Relaxed structures from a DFT study of these cases:
- tetrakis(dimethylamido)molybdenum adsorbed on bare Cu(111)
- the reaction Mo(NMe2)4 → Mo(NMe2)3* + NMe2* (Mo(NMe2)4 = tetrakis(dimethylamido)molybdenum) on bare Cu(111)
- the reaction Mo(NMe2)4 → C8H23MoN4* + H* (by C-H scission; Mo(NMe2)4 = tetrakis(dimethylamido)molybdenum) on bare Cu(111)

They can include metastable forms and reference structures, such as a clean host or a free molecule. Learned potentials proposed many of the starting structures, and made any amorphous part.

A slab (C8Cu64H24MoN4), relaxed in r2SCAN+rVV10 with the first 32 atoms held:
101
Lattice="10.07 0 0 -5.035 8.7209 0 0 0 27.5" pbc="T T F"
Cu 0 1.454 6
Cu 2.518 1.454 6
Cu 5.035 1.454 6
Cu 7.552 1.454 6
Cu -1.259 3.634 6
Cu 1.259 3.634 6
Cu 3.776 3.634 6
Cu 6.294 3.634 6
Cu -2.518 5.814 6
Cu 0 5.814 6
Cu 2.518 5.814 6
Cu 5.035 5.814 6
Cu -3.776 7.994 6
Cu -1.259 7.994 6
Cu 1.259 7.994 6
Cu 3.776 7.994 6
Cu 1.259 0.727 8.056
Cu 3.776 0.727 8.056
Cu 6.294 0.727 8.056
Cu 8.811 0.727 8.056
Cu 0 2.907 8.056
Cu 2.518 2.907 8.056
Cu 5.035 2.907 8.056
Cu 7.552 2.907 8.056
Cu -1.259 5.087 8.056
Cu 1.259 5.087 8.056
Cu 3.776 5.087 8.056
Cu 6.294 5.087 8.056
Cu -2.518 7.267 8.056
Cu 0 7.267 8.056
Cu 2.518 7.267 8.056
Cu 5.035 7.267 8.056
Cu 7.545 0.003 10.082
Cu 10.062 0.003 10.081
Cu 1.256 2.181 10.079
Cu 3.772 2.2 10.11
Cu 6.281 2.179 10.081
Cu 8.802 2.189 10.086
Cu 2.534 4.342 10.146
Cu 5.001 4.342 10.145
Cu -0.007 4.369 10.081
Cu 7.545 4.369 10.084
Cu 1.252 6.539 10.088
Cu 3.771 6.541 10.087
Cu 6.285 6.538 10.086
Cu -1.268 6.581 10.144
Cu -2.503 8.718 10.128
Cu -0.028 8.71 10.121
Cu -0.014 1.462 12.106
Cu 2.491 1.485 12.111
Cu 5.053 1.454 12.112
Cu 7.554 1.456 12.107
Cu -1.268 3.644 12.128
Cu 1.218 3.634 12.107
Cu 6.312 3.634 12.105
Cu -2.532 5.814 12.113
Cu -0.008 5.813 12.103
Cu 2.518 5.831 12.105
Cu 5.026 5.832 12.114
Cu -3.801 8.002 12.1
Cu 1.274 8.001 12.103
Cu 3.769 8.001 12.127
Cu 3.782 3.6 12.44
Cu -1.279 8.049 12.441
H 0.722 0.617 14.346
H 6.803 2.269 14.354
Mo 3.753 1.443 14.478
N 3.714 3.619 14.515
H 2.488 5.353 14.508
H -0.003 6.265 14.514
N -1.233 7.994 14.518
H 1.602 3.817 14.584
H 0.879 7.803 14.596
H 5.79 4.028 14.661
H -3.31 7.577 14.654
H 4.751 5.436 14.849
H -2.265 6.172 14.835
C 2.502 4.333 14.925
C -0.021 7.284 14.932
C 4.843 4.364 15.076
C -2.362 7.242 15.069
H 7.368 0.916 15.334
C 0.8 1.085 15.329
C 6.714 1.802 15.336
H 0.14 1.965 15.322
N 5.345 1.417 15.62
N 2.164 1.48 15.625
H 2.466 4.436 16.018
H 0.011 7.18 16.026
H 0.419 0.383 16.086
H 7.096 2.499 16.097
H 4.873 4.248 16.172
H -2.396 7.35 16.166
C 5.268 0.89 16.973
C 2.224 2.017 16.975
H 4.319 0.385 17.148
H 6.081 0.178 17.163
H 3.168 2.529 17.156
H 1.403 2.724 17.151
H 2.118 1.209 17.713
H 5.371 1.703 17.707

A slab (C8Cu64H24MoN4), relaxed in r2SCAN+rVV10 with the first 32 atoms held:
101
Lattice="10.07 0 0 -5.035 8.7209 0 0 0 27.5" pbc="T T F"
Cu 0 1.454 6
Cu 2.518 1.454 6
Cu 5.035 1.454 6
Cu 7.552 1.454 6
Cu -1.259 3.634 6
Cu 1.259 3.634 6
Cu 3.776 3.634 6
Cu 6.294 3.634 6
Cu -2.518 5.814 6
Cu 0 5.814 6
Cu 2.518 5.814 6
Cu 5.035 5.814 6
Cu -3.776 7.994 6
Cu -1.259 7.994 6
Cu 1.259 7.994 6
Cu 3.776 7.994 6
Cu 1.259 0.727 8.056
Cu 3.776 0.727 8.056
Cu 6.294 0.727 8.056
Cu 8.811 0.727 8.056
Cu 0 2.907 8.056
Cu 2.518 2.907 8.056
Cu 5.035 2.907 8.056
Cu 7.552 2.907 8.056
Cu -1.259 5.087 8.056
Cu 1.259 5.087 8.056
Cu 3.776 5.087 8.056
Cu 6.294 5.087 8.056
Cu -2.518 7.267 8.056
Cu 0 7.267 8.056
Cu 2.518 7.267 8.056
Cu 5.035 7.267 8.056
Cu 2.507 0.003 10.076
Cu 5.038 0.002 10.064
Cu 7.546 0.008 10.075
Cu -1.266 2.216 10.119
Cu 1.249 2.182 10.076
Cu 3.768 2.185 10.075
Cu 6.295 2.218 10.119
Cu -0.037 4.349 10.116
Cu 2.514 4.375 10.065
Cu 5.061 4.354 10.121
Cu -3.758 6.529 10.121
Cu -1.296 6.525 10.115
Cu 1.242 6.539 10.076
Cu 3.773 6.544 10.075
Cu 5.018 8.72 10.071
Cu 7.543 4.362 10.379
Cu 0.012 1.438 12.089
Cu 5.012 1.448 12.071
Cu 7.555 1.431 12.082
Cu 2.51 1.46 12.124
Cu 1.285 3.63 12.064
Cu 3.751 3.635 12.075
Cu -0.007 5.823 12.086
Cu 2.503 5.828 12.108
Cu 5.003 5.842 12.085
Cu -3.795 8.029 12.088
Cu -1.259 8.034 12.062
Cu 1.255 7.991 12.106
Cu 3.762 7.997 12.123
Cu -1.216 3.603 12.443
Cu 6.253 3.621 12.446
Cu -2.537 5.881 12.435
H 6.646 1.409 14.409
H 4.441 4.939 14.43
N 5.852 3.366 14.463
H 1.328 3.527 14.456
H -1.489 8.194 14.477
N -0.758 3.366 14.569
H 0.508 5.071 14.608
N -2.553 6.394 14.573
H -0.464 6.772 14.587
H 4.929 1.504 14.724
H 8.492 1.427 14.832
H 0.173 1.513 14.829
H 3.783 3.355 14.78
Mo -2.438 4.416 14.825
H -3.817 8.045 14.79
C 5.891 1.983 14.949
H 5.419 6.507 14.859
C 0.486 4.036 14.951
C 4.64 4.013 14.974
C -1.395 7.204 14.952
C -0.736 2.027 15.168
C -3.741 7.016 15.165
H 6.08 1.901 16.028
H 0.643 3.987 16.036
H 4.678 4.23 16.05
H -1.353 7.347 16.039
H -0.73 2.09 16.265
H -3.668 7.031 16.262
N -2.493 4.379 16.814
H -0.686 5.479 16.909
H 5.816 3.313 17.294
C -1.424 5.024 17.567
C 6.654 3.804 17.775
H -0.901 4.301 18.211
H -1.822 5.811 18.224
H 7.162 3.064 18.412
H 6.254 4.58 18.445

A slab (C8Cu64H24MoN4), relaxed in r2SCAN+rVV10 with the first 32 atoms held:
101
Lattice="10.07 0 0 -5.035 8.7209 0 0 0 27.5" pbc="T T F"
Cu 0 1.454 6
Cu 2.518 1.454 6
Cu 5.035 1.454 6
Cu 7.552 1.454 6
Cu -1.259 3.634 6
Cu 1.259 3.634 6
Cu 3.776 3.634 6
Cu 6.294 3.634 6
Cu -2.518 5.814 6
Cu 0 5.814 6
Cu 2.518 5.814 6
Cu 5.035 5.814 6
Cu -3.776 7.994 6
Cu -1.259 7.994 6
Cu 1.259 7.994 6
Cu 3.776 7.994 6
Cu 1.259 0.727 8.056
Cu 3.776 0.727 8.056
Cu 6.294 0.727 8.056
Cu 8.811 0.727 8.056
Cu 0 2.907 8.056
Cu 2.518 2.907 8.056
Cu 5.035 2.907 8.056
Cu 7.552 2.907 8.056
Cu -1.259 5.087 8.056
Cu 1.259 5.087 8.056
Cu 3.776 5.087 8.056
Cu 6.294 5.087 8.056
Cu -2.518 7.267 8.056
Cu 0 7.267 8.056
Cu 2.518 7.267 8.056
Cu 5.035 7.267 8.056
Cu 2.509 0.005 10.102
Cu 5.025 0.007 10.098
Cu 7.546 0.006 10.1
Cu 10.063 0.004 10.098
Cu 1.25 2.183 10.1
Cu 3.768 2.185 10.103
Cu 6.286 2.185 10.102
Cu 8.804 2.183 10.1
Cu -0.008 4.364 10.098
Cu 2.512 4.363 10.098
Cu 5.028 4.365 10.103
Cu 7.542 4.365 10.1
Cu -1.269 6.546 10.101
Cu 1.252 6.545 10.097
Cu 3.77 6.546 10.099
Cu 6.285 6.545 10.103
Cu -0.011 1.458 12.139
Cu 2.507 1.46 12.142
Cu 5.025 1.46 12.143
Cu 7.543 1.459 12.143
Cu -1.272 3.638 12.13
Cu 1.253 3.638 12.13
Cu 3.768 3.639 12.146
Cu 6.283 3.638 12.144
Cu -2.528 5.819 12.14
Cu -0.011 5.821 12.13
Cu 2.51 5.817 12.13
Cu 5.025 5.819 12.143
Cu -3.787 8.001 12.142
Cu -1.269 8.001 12.139
Cu 1.246 8.002 12.124
Cu 3.77 8.001 12.134
H -0.189 4.337 14.731
H -2.584 6.087 14.671
H 1.354 7.511 14.713
H -1.503 8.344 14.689
H 1.316 3.417 14.893
H 3.023 6.94 14.879
H -0.221 2.705 15.42
C 0.352 3.642 15.377
C 2.236 7.545 15.358
H 2.591 8.585 15.389
C -2.366 6.025 15.751
C -1.325 8.2 15.767
H 4.613 0.033 16.033
H -2.232 4.971 16.004
N -1.169 6.786 16.065
H -3.243 6.416 16.285
H -2.182 8.633 16.302
N 0.528 4.208 16.707
N 1.911 7.061 16.691
Mo 0.298 6.084 17.086
H 3.88 6.425 17.138
H 2.258 3.072 17.159
C 1.274 3.317 17.581
C 3.077 7.044 17.559
H 0.73 2.372 17.717
H 3.476 8.06 17.684
H 2.814 6.654 18.545
H 1.417 3.775 18.561
N -0.064 6.275 18.983
H -1.093 4.452 19.127
H 0.779 8.189 19.135
C -0.953 5.372 19.697
C 0.134 7.52 19.706
H -1.939 5.825 19.872
H -0.817 8.036 19.898
H -0.532 5.109 20.677
H 0.608 7.332 20.68

A slab (C8Cu64H24MoN4), relaxed in r2SCAN+rVV10 with the first 32 atoms held:
101
Lattice="10.07 0 0 -5.035 8.7209 0 0 0 27.5" pbc="T T F"
Cu 0 1.454 6
Cu 2.518 1.454 6
Cu 5.035 1.454 6
Cu 7.552 1.454 6
Cu -1.259 3.634 6
Cu 1.259 3.634 6
Cu 3.776 3.634 6
Cu 6.294 3.634 6
Cu -2.518 5.814 6
Cu 0 5.814 6
Cu 2.518 5.814 6
Cu 5.035 5.814 6
Cu -3.776 7.994 6
Cu -1.259 7.994 6
Cu 1.259 7.994 6
Cu 3.776 7.994 6
Cu 1.259 0.727 8.056
Cu 3.776 0.727 8.056
Cu 6.294 0.727 8.056
Cu 8.811 0.727 8.056
Cu 0 2.907 8.056
Cu 2.518 2.907 8.056
Cu 5.035 2.907 8.056
Cu 7.552 2.907 8.056
Cu -1.259 5.087 8.056
Cu 1.259 5.087 8.056
Cu 3.776 5.087 8.056
Cu 6.294 5.087 8.056
Cu -2.518 7.267 8.056
Cu 0 7.267 8.056
Cu 2.518 7.267 8.056
Cu 5.035 7.267 8.056
Cu 5.026 0.004 10.084
Cu 7.541 0.026 10.093
Cu 10.064 0.004 10.077
Cu -1.268 2.206 10.141
Cu 1.251 2.186 10.08
Cu 3.772 2.183 10.084
Cu 6.286 2.206 10.141
Cu -0.04 4.352 10.13
Cu 2.51 4.373 10.066
Cu 5.057 4.352 10.124
Cu -1.271 6.54 10.085
Cu 1.25 6.55 10.078
Cu 3.765 6.547 10.072
Cu 6.294 6.537 10.083
Cu -2.523 8.719 10.086
Cu 7.545 4.324 10.24
Cu 0.008 1.438 12.091
Cu 2.509 1.448 12.109
Cu 5.013 1.434 12.108
Cu 1.274 3.643 12.076
Cu 3.738 3.642 12.074
Cu 0 5.847 12.09
Cu 2.503 5.831 12.109
Cu -2.523 5.854 12.125
Cu 5.009 5.854 12.075
Cu -3.781 8.006 12.126
Cu -1.271 8.004 12.137
Cu 1.244 8.008 12.114
Cu 3.767 8.01 12.083
Cu 7.541 1.491 12.168
Cu 6.24 3.643 12.434
Cu -1.234 3.633 12.471
H 8.586 0.284 14.291
H 4.7 5.623 14.37
H 3.681 3.424 14.532
N 5.753 3.794 14.486
H 0.335 5.546 14.468
H 1.347 3.257 14.557
N -0.711 3.711 14.551
H 2.089 8.063 14.637
H 0.284 1.851 14.667
H 4.685 1.972 14.654
H 6.424 5.799 14.684
H -1.38 5.711 14.811
C 5.552 5.18 14.916
C 0.41 2.884 14.997
C 4.606 3.015 14.966
C -0.503 5.088 15.016
C 7.871 0.027 15.074
Mo 7.553 3.071 15.173
N 7.252 1.218 15.609
H 3.368 8.203 15.871
H 5.33 5.228 15.991
H 0.507 2.917 16.092
H 4.517 3.073 16.063
H -0.28 5.105 16.091
H 5.519 0.256 16.306
C 6.351 0.853 16.7
H -2.877 5.545 16.948
N 7.831 3.539 17.052
H 5.943 1.736 17.189
H 6.873 0.247 17.451
H 8.785 1.725 17.558
C -2.529 4.818 17.678
C -1.534 2.686 18.004
H -1.638 5.231 18.171
H -0.603 3.16 18.343
H 6.766 4.706 18.45
H 7.921 2.513 18.898

A slab (C8Cu64H24MoN4), relaxed in r2SCAN+rVV10 with the first 32 atoms held:
101
Lattice="10.07 0 0 -5.035 8.7209 0 0 0 27.5" pbc="T T F"
Cu 0 1.454 6
Cu 2.518 1.454 6
Cu 5.035 1.454 6
Cu 7.552 1.454 6
Cu -1.259 3.634 6
Cu 1.259 3.634 6
Cu 3.776 3.634 6
Cu 6.294 3.634 6
Cu -2.518 5.814 6
Cu 0 5.814 6
Cu 2.518 5.814 6
Cu 5.035 5.814 6
Cu -3.776 7.994 6
Cu -1.259 7.994 6
Cu 1.259 7.994 6
Cu 3.776 7.994 6
Cu 1.259 0.727 8.056
Cu 3.776 0.727 8.056
Cu 6.294 0.727 8.056
Cu 8.811 0.727 8.056
Cu 0 2.907 8.056
Cu 2.518 2.907 8.056
Cu 5.035 2.907 8.056
Cu 7.552 2.907 8.056
Cu -1.259 5.087 8.056
Cu 1.259 5.087 8.056
Cu 3.776 5.087 8.056
Cu 6.294 5.087 8.056
Cu -2.518 7.267 8.056
Cu 0 7.267 8.056
Cu 2.518 7.267 8.056
Cu 5.035 7.267 8.056
Cu 2.506 0.001 10.087
Cu 5.026 0.006 10.086
Cu 7.548 0.002 10.086
Cu 10.062 0.007 10.087
Cu -1.267 2.192 10.093
Cu 1.249 2.192 10.094
Cu 3.769 2.187 10.094
Cu 6.284 2.187 10.094
Cu 2.505 4.359 10.1
Cu 5.026 4.368 10.096
Cu 7.547 4.36 10.1
Cu -1.247 6.529 10.138
Cu 1.231 6.529 10.137
Cu 3.768 6.543 10.091
Cu 6.285 6.543 10.091
Cu -0.008 4.388 10.155
Cu -0.012 1.456 12.112
Cu 2.511 1.456 12.116
Cu 5.024 1.464 12.137
Cu 7.537 1.457 12.115
Cu 3.773 3.637 12.14
Cu 6.275 3.638 12.138
Cu -2.555 5.808 12.112
Cu 2.535 5.807 12.11
Cu -3.794 7.997 12.122
Cu -1.274 8.019 12.099
Cu 1.252 8.019 12.096
Cu 3.772 7.998 12.121
Cu -1.277 3.629 12.153
Cu 1.255 3.627 12.156
Cu 5.025 5.818 12.152
Cu -0.009 5.8 12.406
H 2.695 1.812 14.519
H 7.307 1.869 14.529
N 0.007 6.029 14.54
H -1.137 7.807 14.483
H 1.201 7.774 14.48
H -2.089 6.324 14.611
H 2.11 6.265 14.598
H 0.98 1.491 14.783
H 9.016 1.51 14.777
C -1.17 6.808 14.95
C 1.207 6.773 14.944
C 1.861 1.946 15.231
C 8.149 1.983 15.234
H 3.618 4.037 15.207
H 6.445 4.125 15.21
N -1.676 3.382 15.5
N 1.649 3.35 15.497
Mo -0.005 4.307 15.683
C 2.867 3.971 16.007
C 7.193 4.035 16.011
H 1.252 6.911 16.038
H -1.204 6.95 16.043
H 2.122 1.407 16.156
H 7.884 1.449 16.16
H -2.656 5.036 16.384
H 2.676 4.979 16.377
H 3.284 3.379 16.832
H 6.758 3.453 16.835
N 0 4.533 17.613
H -0.028 2.433 17.77
H 0.033 6.616 17.818
C -0.007 3.318 18.412
C 0.024 5.717 18.435
H 0.888 3.25 19.047
H -0.886 3.277 19.07
H 0.914 5.74 19.082
H -0.857 5.766 19.093

A slab (C8Cu64H24MoN4), relaxed in r2SCAN+rVV10 with the first 32 atoms held:
101
Lattice="10.07 0 0 -5.035 8.7209 0 0 0 27.5" pbc="T T F"
Cu 0 1.454 6
Cu 2.518 1.454 6
Cu 5.035 1.454 6
Cu 7.552 1.454 6
Cu -1.259 3.634 6
Cu 1.259 3.634 6
Cu 3.776 3.634 6
Cu 6.294 3.634 6
Cu -2.518 5.814 6
Cu 0 5.814 6
Cu 2.518 5.814 6
Cu 5.035 5.814 6
Cu -3.776 7.994 6
Cu -1.259 7.994 6
Cu 1.259 7.994 6
Cu 3.776 7.994 6
Cu 1.259 0.727 8.056
Cu 3.776 0.727 8.056
Cu 6.294 0.727 8.056
Cu 8.811 0.727 8.056
Cu 0 2.907 8.056
Cu 2.518 2.907 8.056
Cu 5.035 2.907 8.056
Cu 7.552 2.907 8.056
Cu -1.259 5.087 8.056
Cu 1.259 5.087 8.056
Cu 3.776 5.087 8.056
Cu 6.294 5.087 8.056
Cu -2.518 7.267 8.056
Cu 0 7.267 8.056
Cu 2.518 7.267 8.056
Cu 5.035 7.267 8.056
Cu -0.001 0.022 10.099
Cu 2.506 0.008 10.09
Cu 5.028 0.007 10.086
Cu 7.544 0.007 10.068
Cu -1.244 2.163 10.15
Cu 1.224 2.172 10.146
Cu 3.758 2.196 10.083
Cu 6.285 2.186 10.083
Cu -0.006 4.362 10.091
Cu 2.506 4.396 10.15
Cu 5.026 4.365 10.09
Cu 7.55 4.357 10.089
Cu -1.26 6.547 10.085
Cu 1.278 6.538 10.146
Cu 3.756 6.528 10.105
Cu 6.287 6.543 10.078
Cu 3.754 8.009 12.041
Cu 2.518 1.465 12.109
Cu 5.003 1.474 12.119
Cu 7.509 1.456 12.121
Cu -1.274 3.641 12.128
Cu 1.239 3.645 12.127
Cu 3.772 3.644 12.126
Cu 6.285 3.641 12.115
Cu -2.513 5.813 12.117
Cu -0.024 5.814 12.11
Cu 5.048 5.824 12.11
Cu -3.778 7.972 12.105
Cu -1.268 8 12.113
Cu 1.237 8.042 12.116
Cu -0.045 1.407 12.438
Cu 2.539 5.877 12.436
H 6.773 1.603 14.367
H 5.81 5.673 14.356
N -0.033 1.09 14.518
H 1.971 1.803 14.549
H 0.536 5.47 14.546
N 2.54 6.182 14.517
Mo 3.772 7.995 14.506
H 1.815 0.043 14.556
H 0.694 7.23 14.565
H 8.56 2.597 14.743
H 4.019 4.676 14.734
C 1.369 0.965 14.932
C 1.139 6.305 14.935
H 0.14 3.139 15.016
H 2.37 4.131 15.008
C -0.551 2.299 15.163
C 3.061 4.971 15.157
H 5.532 0.787 15.314
C 6.563 1.169 15.347
C 6.018 6.102 15.339
H -3.02 6.484 15.31
N 7.494 0.105 15.673
N 5.087 7.164 15.669
H 1.452 0.983 16.028
H 1.058 6.279 16.03
H 6.605 1.968 16.102
H 5.975 5.299 16.089
H -0.67 2.143 16.247
H 3.181 5.123 16.242
C 5.334 7.614 17.03
C 2.213 8.37 17.032
H 2.72 7.428 17.23
H -3.662 7.753 17.206
H 1.139 8.231 17.208
H 4.826 8.556 17.232
H 7.601 0.398 17.755
H 4.982 6.862 17.75

A slab (C8Cu64H24MoN4, net moment 1.3 μB), relaxed in r2SCAN+rVV10 with the first 32 atoms held:
101
Lattice="10.07 0 0 -5.035 8.7209 0 0 0 27.5" pbc="T T F"
Cu 0 1.454 6
Cu 2.518 1.454 6
Cu 5.035 1.454 6
Cu 7.552 1.454 6
Cu -1.259 3.634 6
Cu 1.259 3.634 6
Cu 3.776 3.634 6
Cu 6.294 3.634 6
Cu -2.518 5.814 6
Cu 0 5.814 6
Cu 2.518 5.814 6
Cu 5.035 5.814 6
Cu -3.776 7.994 6
Cu -1.259 7.994 6
Cu 1.259 7.994 6
Cu 3.776 7.994 6
Cu 1.259 0.727 8.056
Cu 3.776 0.727 8.056
Cu 6.294 0.727 8.056
Cu 8.811 0.727 8.056
Cu 0 2.907 8.056
Cu 2.518 2.907 8.056
Cu 5.035 2.907 8.056
Cu 7.552 2.907 8.056
Cu -1.259 5.087 8.056
Cu 1.259 5.087 8.056
Cu 3.776 5.087 8.056
Cu 6.294 5.087 8.056
Cu -2.518 7.267 8.056
Cu 0 7.267 8.056
Cu 2.518 7.267 8.056
Cu 5.035 7.267 8.056
Cu 7.544 0.004 10.083
Cu 10.062 0.005 10.083
Cu 1.253 2.18 10.078
Cu 3.77 2.203 10.115
Cu 6.284 2.18 10.079
Cu 8.803 2.189 10.088
Cu 2.532 4.342 10.146
Cu 5.003 4.343 10.142
Cu -0.008 4.369 10.083
Cu 7.545 4.369 10.084
Cu 1.252 6.54 10.088
Cu 3.769 6.541 10.087
Cu 6.285 6.539 10.086
Cu -1.268 6.581 10.142
Cu -2.504 8.716 10.126
Cu -0.028 8.712 10.121
Cu -0.017 1.459 12.112
Cu 2.481 1.474 12.11
Cu 5.054 1.455 12.11
Cu 7.552 1.456 12.111
Cu -1.269 3.642 12.131
Cu 1.215 3.629 12.108
Cu 6.315 3.633 12.104
Cu -2.533 5.814 12.109
Cu -0.008 5.813 12.103
Cu 2.515 5.827 12.106
Cu 5.022 5.826 12.111
Cu -3.811 7.998 12.1
Cu 1.275 8.001 12.104
Cu 3.766 7.999 12.13
Cu 3.781 3.593 12.434
Cu -1.282 8.049 12.432
H 0.72 0.633 14.42
H 6.8 2.267 14.416
Mo 3.758 1.449 14.478
N 3.737 3.652 14.483
H 2.517 5.388 14.503
H -0.037 6.229 14.501
N -1.254 7.966 14.48
H 1.627 3.854 14.601
H 5.819 4.037 14.62
H -3.337 7.585 14.607
H 0.854 7.761 14.61
H 4.795 5.454 14.832
H -2.317 6.165 14.817
C 2.536 4.368 14.922
C -0.057 7.247 14.924
C 4.877 4.378 15.045
C -2.397 7.241 15.034
H 7.373 0.927 15.404
C 0.819 1.098 15.401
C 6.702 1.799 15.396
H 0.148 1.971 15.412
N 5.339 1.382 15.652
N 2.182 1.516 15.658
H 2.522 4.476 16.015
H -0.049 7.135 16.017
H 4.916 4.249 16.139
H -2.44 7.365 16.129
H 0.466 0.392 16.168
H 7.055 2.504 16.164
C 5.248 0.796 16.977
C 2.274 2.099 16.984
H 6.044 0.058 17.138
H 4.286 0.308 17.13
H 3.236 2.588 17.137
H 1.478 2.837 17.146
H 5.368 1.575 17.745
H 2.155 1.32 17.751

A slab (C8Cu64H24MoN4, net moment 0.6 μB), relaxed in r2SCAN+rVV10 with the first 32 atoms held:
101
Lattice="10.07 0 0 -5.035 8.7209 0 0 0 27.5" pbc="T T F"
Cu 0 1.454 6
Cu 2.518 1.454 6
Cu 5.035 1.454 6
Cu 7.552 1.454 6
Cu -1.259 3.634 6
Cu 1.259 3.634 6
Cu 3.776 3.634 6
Cu 6.294 3.634 6
Cu -2.518 5.814 6
Cu 0 5.814 6
Cu 2.518 5.814 6
Cu 5.035 5.814 6
Cu -3.776 7.994 6
Cu -1.259 7.994 6
Cu 1.259 7.994 6
Cu 3.776 7.994 6
Cu 1.259 0.727 8.056
Cu 3.776 0.727 8.056
Cu 6.294 0.727 8.056
Cu 8.811 0.727 8.056
Cu 0 2.907 8.056
Cu 2.518 2.907 8.056
Cu 5.035 2.907 8.056
Cu 7.552 2.907 8.056
Cu -1.259 5.087 8.056
Cu 1.259 5.087 8.056
Cu 3.776 5.087 8.056
Cu 6.294 5.087 8.056
Cu -2.518 7.267 8.056
Cu 0 7.267 8.056
Cu 2.518 7.267 8.056
Cu 5.035 7.267 8.056
Cu 0.01 0.002 10.083
Cu 7.541 0 10.083
Cu 1.249 2.209 10.131
Cu 3.764 2.175 10.089
Cu 6.286 2.186 10.087
Cu 8.802 2.182 10.083
Cu -2.529 4.39 10.102
Cu 0 4.372 10.144
Cu 2.495 4.353 10.107
Cu 5.027 4.372 10.088
Cu -3.766 6.546 10.09
Cu 1.231 6.532 10.12
Cu 3.785 6.548 10.076
Cu -2.518 8.717 10.087
Cu -0.025 8.713 10.108
Cu -1.241 6.522 10.187
Cu -0.032 1.445 12.109
Cu 2.5 1.443 12.126
Cu 7.524 1.443 12.13
Cu 5.027 1.459 12.111
Cu -1.339 3.608 12.072
Cu 3.782 3.625 12.098
Cu 6.263 3.635 12.118
Cu 5.048 5.824 12.138
Cu 2.57 5.852 12.051
Cu -3.802 8.004 12.137
Cu 1.244 8.007 12.115
Cu 3.759 8.011 12.103
Cu -1.285 7.993 12.21
Cu 1.249 3.605 12.262
Cu -2.548 5.837 12.258
Cu 0.004 5.799 12.376
N 0.765 4.645 13.908
H 2.666 5.564 14.116
H -1.029 3.578 14.275
H 6.716 4.23 14.366
Mo -2.933 7.416 14.475
H -0.499 1.148 14.607
H 3.556 7.611 14.631
H 4.674 1.494 14.72
C 1.903 5.058 14.721
H 2.925 1.648 14.781
C -0.206 4.056 14.82
H 0.685 8.096 14.795
N -1.379 8.409 15.057
C 3.769 1.123 15.228
H 2.393 4.19 15.193
N -4.57 8.118 15.238
H 1.095 1.388 15.338
H 4.514 6.262 15.26
H -0.238 6.67 15.277
C 0.186 0.797 15.402
C 6.682 4.491 15.426
C 4.303 7.323 15.392
C -0.146 7.742 15.425
H 0.264 3.296 15.457
H -0.65 4.808 15.487
H 1.61 5.748 15.527
N -2.932 5.849 15.631
H 5.646 4.363 15.774
H 7.306 3.781 15.985
H 3.84 1.377 16.296
H -0.294 0.984 16.374
H 3.859 7.488 16.384
H 0.1 7.949 16.477
C -2.845 6.141 17.057
H -2.459 7.145 17.228
H 6.236 6.068 17.533
H -2.18 5.421 17.553

A slab (C8Cu64H24MoN4, net moment 1.3 μB), relaxed in r2SCAN+rVV10 with the first 32 atoms held:
101
Lattice="10.07 0 0 -5.035 8.7209 0 0 0 27.5" pbc="T T F"
Cu 0 1.454 6
Cu 2.518 1.454 6
Cu 5.035 1.454 6
Cu 7.552 1.454 6
Cu -1.259 3.634 6
Cu 1.259 3.634 6
Cu 3.776 3.634 6
Cu 6.294 3.634 6
Cu -2.518 5.814 6
Cu 0 5.814 6
Cu 2.518 5.814 6
Cu 5.035 5.814 6
Cu -3.776 7.994 6
Cu -1.259 7.994 6
Cu 1.259 7.994 6
Cu 3.776 7.994 6
Cu 1.259 0.727 8.056
Cu 3.776 0.727 8.056
Cu 6.294 0.727 8.056
Cu 8.811 0.727 8.056
Cu 0 2.907 8.056
Cu 2.518 2.907 8.056
Cu 5.035 2.907 8.056
Cu 7.552 2.907 8.056
Cu -1.259 5.087 8.056
Cu 1.259 5.087 8.056
Cu 3.776 5.087 8.056
Cu 6.294 5.087 8.056
Cu -2.518 7.267 8.056
Cu 0 7.267 8.056
Cu 2.518 7.267 8.056
Cu 5.035 7.267 8.056
Cu -0.005 0.012 10.087
Cu 2.517 0.006 10.077
Cu 5.027 0 10.072
Cu 7.547 0.024 10.097
Cu 1.246 2.187 10.085
Cu 3.753 2.184 10.096
Cu 6.314 2.174 10.123
Cu -2.51 4.352 10.103
Cu -0.021 4.352 10.107
Cu 2.514 4.398 10.13
Cu 5.031 4.366 10.075
Cu -1.265 6.54 10.083
Cu 1.276 6.529 10.129
Cu 3.753 6.53 10.114
Cu -3.78 6.565 10.1
Cu 8.805 2.155 10.162
Cu 5.004 1.459 12.09
Cu 3.772 3.644 12.108
Cu 1.27 3.669 12.086
Cu 6.259 3.665 12.092
Cu -2.522 5.809 12.125
Cu -0.037 5.814 12.111
Cu 5.048 5.828 12.103
Cu -1.255 7.982 12.098
Cu 1.229 8.003 12.104
Cu 3.777 7.986 12.079
Cu 0.026 1.461 12.21
Cu 2.528 1.468 12.163
Cu -1.272 3.596 12.204
Cu -3.768 7.999 12.156
Cu 7.518 1.417 12.324
Cu 2.517 5.866 12.454
H 1.347 0.715 13.11
C 8.757 2.216 14.091
H -0.39 1.669 14.298
H 4.553 0.179 14.42
N 7.594 1.492 14.381
H -1.292 3.24 14.479
N 2.511 5.823 14.505
H 5.601 7.072 14.533
Mo 2.562 8.02 14.465
H 6.614 3.354 14.623
H 1.246 4.128 14.626
H 4.577 5.367 14.637
H 0.395 5.688 14.626
H 5.567 1.946 14.789
H 3.504 3.993 14.879
C 6.563 2.323 15.001
C 1.288 5.169 14.983
C 3.627 5.069 15.076
C -0.366 8.475 15.42
H -1.05 7.614 15.484
C 5.487 7.617 15.47
H -3.807 8.396 15.482
N 4.176 8.225 15.576
N 0.995 8.051 15.659
H 6.711 2.347 16.09
H 1.265 5.135 16.082
H 4.34 0.497 16.163
H 3.677 5.211 16.168
H 5.683 6.934 16.31
C 9.172 0.39 16.728
H -0.134 1.176 16.655
H 8.196 0.862 16.829
C 1.139 7.556 17.016
H 2.116 7.094 17.164
H 0.363 6.817 17.255
H 4.339 8.544 17.648
H 1.034 8.381 17.736
